Cu2In4AsPSe4 (C222)

This crystal was derived from CuAl2AsSe2 (I-4m2; itself a constructed crystal) by replacing 50% of the As by P in an ordered pattern, then replacing Al by In.

Method
We optimised the atoms and lattice with plane-wave r2SCAN in VASP, keeping the symmetry. We then ran the hybrid HSE06 (VASP) on the result. For comparison we relaxed it with PBEsol (Quantum ESPRESSO).

Computing times, on virtual CPUs of a shared Intel Xeon server
Method | k-points | One run
r2SCAN (VASP) | 5×5×5 | not given
r2SCAN (GPAW) | 5×5×5 | 15 min on 8 CPUs
PBEsol (Quantum ESPRESSO) | 5×5×5 | not given
TASK (GPAW) | 5×5×5 | 8.7 min on 6 CPUs
HSE12s (VASP) | 3×3×3 | not given
HSE06 (VASP) | 3×3×3 | not given
One run is the wall time to compute the 12-atom cell from scratch, at fixed geometry with those k-points, plus any analysis of its bands, orbitals and charges, which differs between methods. Semilocal runs correct the energies, forces and stresses of HSE06 (VASP) for a coarse k-mesh, and a single run's time leaves them out.

The formation energy's elemental references include orthorhombic P. The HSE06 k-mesh is coarse, which can put its gap about 0.1 eV off.

Properties
Property | Method and value
Band gap (eV) | r2SCAN gives 0.00, HSE06 gives 0.64, PBEsol gives 0.00
Formation energy (eV/atom) | r2SCAN gives −0.495, PBEsol gives −0.331
Volume per atom (Å³) | r2SCAN gives 25.44, PBEsol gives 24.92

It has no band gap in r2SCAN.

Stability
At 0 K, the machine-learned potential PET-OMAD-S finds no imaginary vibration in a supercell of 48 atoms.

Structure
The crystal is orthorhombic (C222). Its primitive cell in POSCAR format:
Cu2In4AsPSe4
1.0
-4.1792 4.1792 0
-4.1778 -4.1778 0
-2.0889 -2.0889 8.7418
In Cu P As Se
4 2 1 1 4
Direct
0.9952 0.6585 0.6738
0.5048 0.1678 0.6738
0.5048 0.8322 0.3262
0.9952 0.3415 0.3262
0.0008 0 0
0.4992 0.5 0
0.75 0.5 0.5
0.25 0 0.5
0.75 0.1786 0.1428
0.25 0.6783 0.1435
0.75 0.8214 0.8572
0.25 0.3217 0.8565

In has 1 As at 2.62, 1 P at 2.55 and 2 Se at 2.63 Å; Cu has 4 Se at 2.43 to 2.44 Å.